Relaxed surfaces of Fe3Ir13 (Im-3m)

Miller indices refer to the conventional cell with roughly a = 7.6 Å. A slab's termination, or an adsorbate's site, needn't be the most stable one. Unless it was free, the lattice is the bulk crystal's, which may come from another functional.

A (111) slab (15 Fe and 65 Ir atoms, net moment 18.2 μB), relaxed in r2SCAN:
80
Lattice="10.7905 0 0 5.3715 9.3585 0 0 0 23.1448" pbc="T T F"
Ir 0.017 0.01 7.214
Ir 9.493 2.349 7.223
Ir 4.077 2.361 7.205
Ir 6.745 2.361 7.205
Ir 12.133 2.357 7.221
Ir 5.405 4.674 7.205
Fe 8.114 4.699 7.224
Ir 10.815 4.657 7.226
Fe 13.475 4.688 7.205
Ir 12.175 7.05 7.233
Ir 6.763 7.064 7.223
Ir 9.423 7.062 7.226
Ir 14.824 7.058 7.229
Ir 8.084 9.35 7.221
Ir 13.501 9.343 7.229
Fe 10.774 9.354 7.205
Ir 5.421 3.139 9.344
Ir 1.386 0.803 9.359
Ir 4.088 0.789 9.362
Ir 6.768 0.794 9.361
Ir 9.466 0.803 9.371
Fe 10.81 3.141 9.372
Ir 2.719 3.153 9.362
Ir 8.119 3.151 9.364
Ir 4.057 5.475 9.361
Ir 6.774 5.473 9.364
Ir 9.459 5.477 9.352
Ir 12.164 5.473 9.365
Ir 5.409 7.81 9.371
Fe 8.105 7.812 9.372
Ir 10.802 7.825 9.365
Fe 13.501 7.818 9.386
Fe 2.733 1.583 11.572
Ir 5.431 1.597 11.568
Fe 8.128 1.583 11.572
Ir 10.826 1.568 11.576
Ir 4.089 3.915 11.568
Ir 6.761 3.915 11.567
Ir 9.473 3.926 11.57
Ir 12.167 3.926 11.572
Fe 5.419 6.262 11.572
Ir 8.121 6.262 11.57
Ir 10.814 6.262 11.572
Ir 13.507 6.262 11.574
Ir 6.749 8.609 11.576
Ir 9.462 8.598 11.572
Ir 12.155 8.598 11.574
Ir 14.868 8.609 11.578
Ir 0.045 0.026 13.801
Ir 2.747 0.012 13.783
Fe 5.447 0.024 13.773
Ir 8.138 0.014 13.781
Ir 1.378 2.377 13.783
Ir 4.08 2.363 13.786
Ir 6.791 2.362 13.774
Ir 9.489 2.372 13.784
Fe 2.733 4.712 13.773
Ir 5.429 4.713 13.774
Fe 8.128 4.706 13.759
Ir 10.827 4.699 13.78
Ir 6.781 7.049 13.784
Ir 12.17 7.047 13.792
Ir 4.064 7.051 13.781
Ir 9.465 7.051 13.78
Ir 1.389 0.804 15.94
Ir 4.124 0.809 15.924
Ir 6.764 0.816 15.922
Ir 9.512 0.805 15.94
Ir 2.754 3.174 15.924
Ir 5.45 3.156 15.93
Ir 8.128 3.18 15.916
Fe 10.855 3.17 15.94
Ir 4.075 5.46 15.922
Ir 6.804 5.466 15.916
Ir 9.454 5.474 15.912
Ir 12.206 5.462 15.919
Ir 5.433 7.849 15.94
Fe 8.153 7.836 15.94
Fe 13.514 7.825 15.921
Ir 10.813 7.867 15.919

A (211) slab (12 Fe and 52 Ir atoms, net moment 15 μB), relaxed in r2SCAN with the first 24 atoms held:
64
Lattice="6.6126 0 0 -0.0388 10.7904 0 0 0 26.0254" pbc="T T F"
Ir 4.421 1.369 11.059
Ir 4.416 4.07 11.064
Ir 4.405 6.764 11.063
Ir 4.392 9.466 11.058
Fe 0.019 0.024 11.842
Ir 0.009 2.726 11.842
Ir 0 5.419 11.842
Ir -0.009 8.112 11.842
Ir 2.221 1.372 12.626
Ir 2.207 4.074 12.621
Ir 2.197 6.768 12.62
Ir 2.191 9.469 12.625
Ir 4.427 0.028 13.405
Fe 4.421 2.725 13.402
Ir 4.416 5.422 13.399
Fe 4.402 8.121 13.402
Ir 0.023 1.377 14.183
Ir 0.009 4.078 14.177
Ir 0 6.772 14.178
Ir -0.006 9.474 14.184
Ir 2.23 0.032 14.962
Ir 2.221 2.724 14.961
Fe 2.211 5.427 14.962
Ir 2.2 8.129 14.962
Ir 0.068 0.009 7.294
Ir 0.092 5.41 7.283
Fe 0.064 2.711 7.371
Fe 0.013 8.08 7.355
Ir 2.231 1.369 8.036
Ir 2.224 4.03 8.039
Ir 2.204 6.785 8.04
Ir 2.195 9.439 8.041
Ir 4.432 0.014 8.709
Ir 4.381 2.706 8.674
Fe 4.428 5.402 8.651
Ir 4.352 8.113 8.675
Ir -0.005 1.371 9.529
Ir 6.597 4.065 9.511
Ir 6.577 6.771 9.518
Ir -0.032 9.46 9.52
Ir 2.244 0.017 10.309
Fe 2.206 2.714 10.307
Ir 2.216 5.414 10.308
Fe 2.193 8.103 10.326
Ir 4.419 1.375 15.722
Ir 4.406 4.074 15.71
Ir 4.401 6.786 15.705
Ir 4.387 9.48 15.725
Ir 0.03 0.044 16.488
Fe 0.04 2.738 16.488
Ir 0.04 5.427 16.489
Fe 0.011 8.131 16.473
Ir 2.216 1.389 17.325
Ir 2.189 9.475 17.323
Ir 2.233 4.095 17.367
Ir 2.229 6.762 17.385
Fe 4.405 0.055 18
Ir 4.453 2.745 17.996
Ir 4.44 5.439 18.001
Ir 4.433 8.116 17.994
Ir 6.539 1.373 18.7
Ir 6.585 4.06 18.701
Ir 6.585 6.82 18.685
Ir 6.512 9.504 18.692

A (100) slab (9 Fe and 39 Ir atoms, net moment 10.8 μB), relaxed in r2SCAN with the first 16 atoms held:
48
Lattice="7.6132 0 0 0 7.6468 0 0 0 23.8824" pbc="T T F"
Ir 1.9 0 10.983
Ir 5.713 0 10.983
Ir 0 1.909 10.985
Ir 3.807 1.915 10.99
Ir 1.906 3.823 10.991
Ir 5.707 3.823 10.991
Ir 0 5.738 10.985
Ir 3.807 5.732 10.99
Fe 0 0 12.899
Fe 3.807 0 12.899
Ir 1.906 1.916 12.899
Ir 5.707 1.916 12.899
Fe 0 3.823 12.899
Ir 3.807 3.823 12.899
Ir 1.906 5.731 12.899
Ir 5.707 5.731 12.899
Ir 0 1.969 7.246
Ir 0 5.678 7.246
Ir 1.979 0 7.252
Ir 5.634 0 7.252
Ir 3.807 1.923 7.27
Ir 1.926 3.823 7.27
Ir 5.687 3.823 7.27
Ir 3.807 5.724 7.27
Ir 0 0 9.003
Fe 0 3.823 9.029
Fe 3.807 0 9.079
Ir 1.896 1.905 9.074
Ir 5.718 1.905 9.074
Fe 3.807 3.823 9.078
Ir 1.896 5.742 9.074
Ir 5.718 5.742 9.074
Ir 1.908 0 14.82
Ir 5.705 0 14.82
Ir 0 1.919 14.819
Ir 1.926 3.823 14.85
Ir 5.687 3.823 14.85
Ir 0 5.728 14.819
Ir 3.807 1.932 14.852
Ir 3.807 5.715 14.852
Ir 0 0 16.623
Fe 3.807 0 16.608
Fe 0 3.823 16.642
Ir 1.876 1.887 16.666
Ir 5.737 1.887 16.666
Fe 3.807 3.823 16.68
Ir 1.876 5.76 16.666
Ir 5.737 5.76 16.666

A (321) slab (15 Fe and 65 Ir atoms, net moment 20.2 μB), relaxed in r2SCAN with the first 28 atoms held:
80
Lattice="6.6126 0 0 -2.2688 16.4756 0 0 0 24.5383" pbc="T T F"
Ir 0.006 0.011 10.732
Fe 4.402 4.132 10.735
Ir 2.186 8.253 10.737
Fe -0.039 12.37 10.735
Ir 0 2.663 11.249
Ir 4.392 6.785 11.247
Ir 2.175 10.897 11.246
Ir -0.044 15.018 11.242
Fe 2.211 1.192 11.756
Ir -0.009 5.308 11.76
Ir 4.383 9.43 11.756
Ir 2.162 13.551 11.752
Ir 2.197 3.841 12.27
Ir -0.023 7.962 12.266
Ir 4.373 12.074 12.266
Ir 2.153 16.196 12.263
Ir 4.416 2.372 12.78
Fe 2.191 6.489 12.778
Ir -0.033 10.606 12.775
Fe 4.363 14.727 12.778
Ir 0.009 0.905 13.29
Ir 4.405 5.017 13.289
Ir 2.186 9.138 13.285
Ir -0.039 13.258 13.292
Ir 0 3.549 13.799
Ir 4.392 7.671 13.795
Fe 2.172 11.787 13.799
Ir -0.048 15.903 13.803
Ir 2.267 2.122 7.307
Ir 0.029 6.25 7.357
Ir 4.455 0.675 7.818
Ir 2.197 4.73 7.793
Ir 0.117 8.835 7.835
Fe 4.44 12.959 7.866
Ir 4.289 15.648 8.231
Ir 4.382 3.277 8.266
Ir 2.204 7.325 8.256
Ir -0.004 11.421 8.284
Ir 4.403 5.89 8.55
Fe 0.033 1.793 8.696
Fe 2.216 9.993 8.746
Ir -0.054 14.066 8.745
Ir 2.179 0.238 9.135
Ir -0.041 4.374 9.13
Ir 4.392 8.539 9.191
Ir 2.123 12.647 9.15
Ir 4.367 11.169 9.646
Ir 2.187 2.938 9.744
Fe -0.035 7.082 9.745
Ir 2.125 15.282 9.652
Ir 4.323 13.847 10.201
Ir 4.396 1.5 10.271
Ir 2.188 5.609 10.266
Ir -0.049 9.727 10.26
Ir 2.206 2.087 14.32
Ir 0.025 6.197 14.273
Ir 4.41 10.314 14.316
Ir 2.157 14.425 14.256
Fe 4.421 0.605 14.758
Ir 4.388 12.967 14.788
Ir 2.207 4.761 14.871
Fe 0.001 8.912 14.86
Ir 4.402 3.316 15.406
Ir 2.169 7.412 15.403
Ir 0.008 11.502 15.38
Ir 4.385 15.656 15.367
Fe 4.359 5.938 15.756
Ir 2.206 10.086 15.788
Ir -0.009 1.848 15.855
Ir -0.057 14.155 15.873
Ir 2.256 0.321 16.299
Ir -0.04 4.511 16.284
Ir 4.432 8.51 16.265
Ir 2.144 12.692 16.266
Fe 2.189 2.92 16.712
Ir -0.089 7.06 16.684
Fe 4.34 11.244 16.666
Ir 2.148 15.336 16.742
Ir 4.401 1.426 17.172
Ir 4.302 13.852 17.214

A (321) slab (15 Fe and 65 Ir atoms, net moment 19 μB), relaxed in r2SCAN with the first 32 atoms held:
80
Lattice="6.6126 0 0 -2.2688 16.4756 0 0 0 25.0474" pbc="T T F"
Ir 2.197 3.841 10.736
Ir -0.023 7.962 10.732
Ir 4.373 12.074 10.732
Ir 2.153 16.196 10.729
Ir 4.416 2.372 11.246
Fe 2.191 6.489 11.244
Ir -0.033 10.606 11.241
Fe 4.363 14.727 11.244
Ir 0.009 0.905 11.756
Ir 4.405 5.017 11.755
Ir 2.186 9.138 11.752
Ir -0.039 13.258 11.758
Ir 0 3.549 12.265
Ir 4.392 7.671 12.261
Fe 2.172 11.787 12.265
Ir -0.048 15.903 12.269
Ir 2.207 2.081 12.775
Ir -0.009 6.193 12.775
Ir 4.383 10.315 12.772
Ir 2.158 14.436 12.779
Fe 4.421 0.609 13.287
Ir 2.197 4.726 13.284
Fe -0.019 8.847 13.287
Ir 4.377 12.967 13.289
Ir 4.416 3.258 13.795
Ir 2.191 7.378 13.801
Ir -0.03 11.5 13.799
Ir 4.366 15.612 13.798
Ir 0.009 1.79 14.304
Fe 4.402 5.906 14.308
Ir 2.182 10.022 14.312
Ir -0.039 14.144 14.308
Ir 0.021 14.1 7.372
Ir 2.261 0.312 7.842
Ir 2.18 12.738 7.816
Ir 2.314 2.928 8.319
Ir 4.422 11.226 8.284
Ir 2.158 15.313 8.264
Fe 0.052 7.076 8.377
Ir 4.379 13.858 8.622
Ir -0.064 9.728 8.743
Ir 4.41 1.446 8.754
Ir 2.227 5.555 8.795
Ir 0.005 0.011 9.115
Fe 4.431 4.105 9.249
Ir 2.185 8.186 9.249
Fe -0.028 12.337 9.209
Ir 2.171 10.836 9.618
Ir 0.013 2.653 9.693
Ir 4.365 6.766 9.66
Ir -0.086 15.021 9.768
Ir -0.015 5.285 10.151
Ir 4.368 9.397 10.151
Fe 2.195 1.207 10.254
Ir 2.166 13.511 10.283
Ir 0.026 4.438 14.813
Ir 4.385 8.547 14.76
Ir 2.17 12.683 14.824
Ir 2.261 0.356 14.896
Ir -0.001 7.088 15.292
Fe 4.377 11.193 15.262
Fe 2.202 2.957 15.393
Ir 2.161 15.366 15.394
Ir 4.442 1.505 15.789
Ir 2.228 5.601 15.893
Ir -0.001 9.776 15.881
Ir 4.361 13.9 15.908
Fe 0.063 0.075 16.256
Ir 4.398 4.191 16.28
Ir -0.056 12.401 16.348
Ir 2.164 8.263 16.38
Ir -0.064 2.713 16.769
Ir 4.361 6.807 16.762
Ir 2.219 10.908 16.808
Ir -0.046 14.996 16.774
Fe -0.067 5.375 17.17
Ir 4.369 9.441 17.249
Fe 2.163 13.497 17.222
Ir -0.09 7.966 17.719
Ir 4.36 12.014 17.679

A (310) slab (15 Fe and 65 Ir atoms, net moment 19.3 μB), relaxed in r2SCAN with the first 28 atoms held:
80
Lattice="7.6132 0 0 -3.8066 12.0906 0 0 0 26.4106" pbc="T T F"
Ir 1.906 0.603 11.395
Ir 5.707 0.603 11.395
Ir -1.9 6.646 11.39
Ir 1.9 6.646 11.39
Ir 0 2.422 11.994
Ir 3.807 2.415 11.998
Fe 0 8.463 11.996
Fe 3.807 8.463 11.996
Ir 1.9 4.233 12.597
Ir 5.713 4.233 12.597
Ir -1.9 10.281 12.602
Ir 1.9 10.281 12.602
Fe 0 0 13.205
Ir 3.807 0 13.205
Ir 0 6.044 13.202
Ir 3.807 6.047 13.209
Ir 1.906 1.81 13.809
Ir 5.707 1.81 13.809
Ir -1.906 7.858 13.814
Ir 1.906 7.858 13.814
Fe 0 3.627 14.414
Fe 3.807 3.627 14.414
Ir 0 9.676 14.413
Ir 3.807 9.669 14.416
Ir 1.906 5.445 15.02
Ir 5.707 5.445 15.02
Ir -1.9 11.487 15.015
Ir 1.9 11.487 15.015
Ir 0 0.046 7.35
Fe 3.806 5.992 7.416
Ir 1.9 1.784 7.931
Ir 5.713 1.784 7.932
Ir -2.012 7.831 7.872
Ir 2.011 7.832 7.872
Ir 3.807 3.536 8.37
Ir 3.806 9.673 8.402
Ir 0 3.564 8.466
Fe 0 9.655 8.514
Ir 1.885 5.427 8.948
Ir 5.728 5.427 8.948
Ir -1.914 11.491 8.951
Ir 1.914 11.49 8.951
Ir 0 7.248 9.451
Fe 3.806 1.159 9.58
Fe 0 1.255 9.599
Ir 3.807 7.289 9.665
Ir 1.919 3.046 10.197
Ir 5.695 3.046 10.197
Ir -1.894 9.095 10.184
Ir 1.893 9.094 10.185
Fe 3.807 4.828 10.76
Ir 0 4.859 10.779
Ir 0 10.909 10.76
Ir 3.806 10.882 10.777
Ir 0 1.201 15.621
Fe 0 7.248 15.635
Ir 3.807 7.25 15.637
Ir 3.807 1.179 15.656
Ir 1.895 2.999 16.238
Ir 5.719 2.999 16.238
Ir -1.889 9.038 16.215
Ir 1.889 9.038 16.215
Ir 3.807 4.797 16.803
Fe 3.807 10.879 16.796
Ir 0 4.82 16.867
Fe 0 10.919 16.852
Ir 1.894 0.59 17.459
Ir 5.72 0.59 17.459
Ir -1.886 6.662 17.454
Ir 1.887 6.661 17.454
Fe 3.807 2.445 17.915
Ir 0 2.444 18.014
Ir 3.807 8.502 17.991
Ir 0 8.581 17.979
Ir 1.924 4.236 18.535
Ir 5.689 4.235 18.535
Ir -1.94 10.299 18.485
Ir 1.94 10.299 18.485
Fe 3.807 6.03 19.016
Ir 3.807 12.071 19.077

A (110) slab (6 Fe and 26 Ir atoms, net moment 6.1 μB), relaxed in r2SCAN with the first 16 atoms held:
32
Lattice="6.6126 0 0 -2.2301 6.2252 0 0 0 23.7836" pbc="T T F"
Ir 0 0 9.868
Ir 4.405 1.554 9.868
Fe 2.191 3.113 9.868
Ir -0.023 4.671 9.868
Ir 2.197 0.777 11.217
Ir -0.009 2.33 11.217
Ir 4.392 3.895 11.217
Ir 2.186 5.448 11.217
Ir 0 0 12.567
Fe 4.402 1.556 12.571
Ir 2.191 3.113 12.575
Fe -0.019 4.669 12.571
Ir 2.2 0.782 13.926
Ir -0.006 2.335 13.926
Ir 4.388 3.89 13.926
Ir 2.182 5.443 13.926
Ir 0 0 7.257
Fe 4.402 1.556 7.312
Ir 2.191 3.113 7.31
Fe -0.019 4.669 7.312
Ir 2.204 0.781 8.447
Ir -0.008 2.338 8.447
Ir 4.391 3.887 8.447
Ir 2.179 5.445 8.447
Fe 0 0 15.297
Ir 2.191 3.113 15.323
Ir 4.387 1.567 15.358
Ir -0.004 4.658 15.358
Ir 2.161 0.773 16.52
Ir -0.002 2.295 16.52
Ir 4.384 3.93 16.52
Ir 2.221 5.453 16.52
